Relaxed structures from a DFT study of atomic Si on the Pd(100) surface; 1.6 Si atoms/nm²

They can include metastable forms, forms that only their symmetry keeps from distorting, and reference structures, such as a clean host or a free molecule. Many lattices were held, and may come from another functional. Learned potentials proposed many of the starting structures, and made any amorphous part.

A slab (48 Pd and 1 Si atoms), relaxed in rev-vdW-DF2 with the first 16 atoms held:
49
Lattice="7.8173 0 0 0 7.8173 0 0 0 23.3" pbc="T T F"
Pd 0 0 5.5
Pd 3.909 0 5.5
Pd 1.954 1.954 5.5
Pd 5.863 1.954 5.5
Pd 0 3.909 5.5
Pd 3.909 3.909 5.5
Pd 1.954 5.863 5.5
Pd 5.863 5.863 5.5
Pd 1.954 0 7.454
Pd 5.863 0 7.454
Pd 0 1.954 7.454
Pd 3.909 1.954 7.454
Pd 1.954 3.909 7.454
Pd 5.863 3.909 7.454
Pd 0 5.863 7.454
Pd 3.909 5.863 7.454
Pd 0 0 9.406
Pd 3.909 0 9.388
Pd 1.956 1.952 9.4
Pd 5.861 1.952 9.4
Pd 0 3.909 9.406
Pd 3.908 3.909 9.406
Pd 1.956 5.865 9.4
Pd 5.861 5.865 9.4
Pd 0 1.944 11.346
Pd 1.965 3.909 11.345
Pd 5.851 3.909 11.345
Pd -0.001 5.874 11.345
Pd 1.977 0 11.365
Pd 5.84 0.001 11.365
Pd 3.908 1.932 11.365
Pd 3.908 5.886 11.365
Pd -0.001 3.908 13.249
Pd -0.001 0 13.283
Pd 1.96 1.948 13.315
Pd 5.856 1.948 13.315
Pd 3.907 3.909 13.282
Pd 1.959 5.869 13.315
Pd 5.856 5.869 13.315
Pd 3.908 0 13.434
Pd 0 2.016 15.242
Pd 1.891 3.909 15.242
Pd 5.924 3.908 15.242
Pd 7.816 5.8 15.242
Pd 6.039 0 15.346
Pd 3.907 2.13 15.346
Pd 3.908 5.687 15.346
Pd 1.778 7.816 15.346
Si 3.908 0 16.127

A slab (48 Pd and 1 Si atoms), relaxed in rev-vdW-DF2 with the first 16 atoms held:
49
Lattice="7.8173 0 0 0 7.8173 0 0 0 23.3" pbc="T T F"
Pd 0 0 5.5
Pd 3.909 0 5.5
Pd 1.954 1.954 5.5
Pd 5.863 1.954 5.5
Pd 0 3.909 5.5
Pd 3.909 3.909 5.5
Pd 1.954 5.863 5.5
Pd 5.863 5.863 5.5
Pd 1.954 0 7.454
Pd 5.863 0 7.454
Pd 0 1.954 7.454
Pd 3.909 1.954 7.454
Pd 1.954 3.909 7.454
Pd 5.863 3.909 7.454
Pd 0 5.863 7.454
Pd 3.909 5.863 7.454
Pd 3.906 0.002 9.395
Pd 7.816 0 9.402
Pd 1.956 1.952 9.395
Pd 5.863 1.964 9.408
Pd 3.918 3.908 9.409
Pd 7.81 3.908 9.405
Pd 1.955 5.862 9.402
Pd 5.862 5.855 9.405
Pd 1.958 0.005 11.344
Pd 5.846 0.006 11.342
Pd 1.959 3.891 11.342
Pd 3.92 1.965 11.373
Pd 7.815 1.969 11.362
Pd 5.867 3.913 11.415
Pd 7.801 5.848 11.354
Pd 3.923 5.861 11.361
Pd 3.918 0.018 13.336
Pd 7.764 0.005 13.271
Pd 1.97 1.964 13.338
Pd 1.958 5.81 13.269
Pd 5.887 1.968 13.37
Pd 0.009 3.908 13.388
Pd 3.92 3.934 13.369
Pd 5.859 5.876 13.387
Si 1.866 7.727 14.626
Pd 5.85 0.015 15.311
Pd 3.937 1.987 15.309
Pd 1.967 3.899 15.31
Pd 5.882 3.933 15.286
Pd 0.144 6.009 15.325
Pd 0.139 1.819 15.36
Pd 3.767 6.008 15.359
Pd 2.33 0.394 16.713

A slab (48 Pd and 1 Si atoms), relaxed in rev-vdW-DF2 with the first 16 atoms held:
49
Lattice="7.8173 0 0 0 7.8173 0 0 0 23.3" pbc="T T F"
Pd 0 0 5.5
Pd 3.909 0 5.5
Pd 1.954 1.954 5.5
Pd 5.863 1.954 5.5
Pd 0 3.909 5.5
Pd 3.909 3.909 5.5
Pd 1.954 5.863 5.5
Pd 5.863 5.863 5.5
Pd 1.954 0 7.454
Pd 5.863 0 7.454
Pd 0 1.954 7.454
Pd 3.909 1.954 7.454
Pd 1.954 3.909 7.454
Pd 5.863 3.909 7.454
Pd 0 5.863 7.454
Pd 3.909 5.863 7.454
Pd 3.907 0.002 9.399
Pd 1.959 1.954 9.389
Pd 5.862 1.954 9.406
Pd 3.907 3.907 9.399
Pd 7.816 3.912 9.407
Pd 1.95 5.863 9.412
Pd 5.862 5.863 9.406
Pd 7.816 7.814 9.407
Pd 1.954 0.014 11.37
Pd 5.856 0 11.355
Pd 0.034 1.955 11.351
Pd 3.892 1.954 11.359
Pd 1.954 3.895 11.37
Pd 5.856 3.91 11.355
Pd 3.901 5.863 11.352
Pd 7.805 5.863 11.373
Pd 3.891 0.008 13.347
Pd 7.792 0.004 13.331
Pd 5.916 1.955 13.273
Pd 3.892 3.902 13.347
Pd 7.792 3.906 13.33
Pd 1.938 5.863 13.287
Pd 5.83 5.864 13.339
Pd 1.983 1.954 13.432
Si 4.123 1.955 14.82
Pd 5.767 0.135 15.321
Pd 0.054 1.955 15.339
Pd 5.766 3.775 15.321
Pd 1.882 4.066 15.271
Pd 3.927 5.865 15.289
Pd 7.708 5.861 15.257
Pd 1.878 7.659 15.273
Pd 2.709 1.953 16.572

A slab (48 Pd and 1 Si atoms), relaxed in rev-vdW-DF2 with the first 16 atoms held:
49
Lattice="7.8173 0 0 0 7.8173 0 0 0 23.3" pbc="T T F"
Pd 0 0 5.5
Pd 3.909 0 5.5
Pd 1.954 1.954 5.5
Pd 5.863 1.954 5.5
Pd 0 3.909 5.5
Pd 3.909 3.909 5.5
Pd 1.954 5.863 5.5
Pd 5.863 5.863 5.5
Pd 1.954 0 7.454
Pd 5.863 0 7.454
Pd 0 1.954 7.454
Pd 3.909 1.954 7.454
Pd 1.954 3.909 7.454
Pd 5.863 3.909 7.454
Pd 0 5.863 7.454
Pd 3.909 5.863 7.454
Pd 0.014 0.014 9.407
Pd 3.895 0.014 9.407
Pd 5.863 1.954 9.391
Pd 0.013 3.895 9.406
Pd 3.895 3.895 9.406
Pd 1.954 5.863 9.391
Pd 5.863 5.863 9.386
Pd 1.954 1.954 9.461
Pd 5.863 0.026 11.346
Pd 5.862 3.883 11.347
Pd 0.025 5.863 11.346
Pd 3.883 5.863 11.346
Pd 3.925 1.954 11.425
Pd 7.8 1.954 11.425
Pd 1.954 3.925 11.424
Pd 1.954 7.801 11.425
Si 5.863 5.863 12.734
Pd 1.954 1.954 13.199
Pd 5.863 1.955 13.344
Pd 1.954 5.863 13.344
Pd 4.126 4.127 13.493
Pd 7.599 4.127 13.493
Pd 4.127 7.599 13.493
Pd 7.598 7.599 13.493
Pd 5.863 5.862 15.013
Pd 1.954 0.14 15.163
Pd 0.14 1.954 15.164
Pd 3.767 1.954 15.163
Pd 1.954 3.767 15.164
Pd 5.862 0.525 15.706
Pd 5.862 3.383 15.707
Pd 0.525 5.862 15.706
Pd 3.383 5.862 15.706

A slab (48 Pd and 1 Si atoms), relaxed in rev-vdW-DF2 with the first 16 atoms held:
49
Lattice="7.8173 0 0 0 7.8173 0 0 0 23.3" pbc="T T F"
Pd 0 0 5.5
Pd 3.909 0 5.5
Pd 1.954 1.954 5.5
Pd 5.863 1.954 5.5
Pd 0 3.909 5.5
Pd 3.909 3.909 5.5
Pd 1.954 5.863 5.5
Pd 5.863 5.863 5.5
Pd 1.954 0 7.454
Pd 5.863 0 7.454
Pd 0 1.954 7.454
Pd 3.909 1.954 7.454
Pd 1.954 3.909 7.454
Pd 5.863 3.909 7.454
Pd 0 5.863 7.454
Pd 3.909 5.863 7.454
Pd 0.005 0 9.414
Pd 3.91 0 9.405
Pd 1.955 1.951 9.407
Pd 5.866 1.957 9.398
Pd 3.91 3.91 9.405
Pd 7.813 3.909 9.39
Pd 1.955 5.867 9.407
Pd 5.866 5.861 9.398
Pd 1.921 3.91 11.349
Pd 1.969 0.001 11.374
Pd 5.872 0 11.351
Pd 0.001 1.969 11.372
Pd 3.918 1.954 11.351
Pd 5.881 3.911 11.359
Pd 0.002 5.851 11.373
Pd 3.916 5.865 11.353
Pd 0.019 0.001 13.289
Pd 3.946 0.002 13.334
Pd 1.98 1.959 13.329
Pd 5.883 1.964 13.348
Pd 3.857 3.909 13.268
Pd 1.982 5.861 13.332
Pd 5.883 5.856 13.35
Pd 7.789 3.91 13.431
Si 5.648 3.913 14.819
Pd 2.069 0.007 15.257
Pd 5.848 -0.001 15.291
Pd 0.074 1.8 15.272
Pd 4.006 2.084 15.313
Pd 1.903 3.905 15.337
Pd 4 5.733 15.313
Pd 0.082 6.021 15.272
Pd 7.059 3.912 16.571
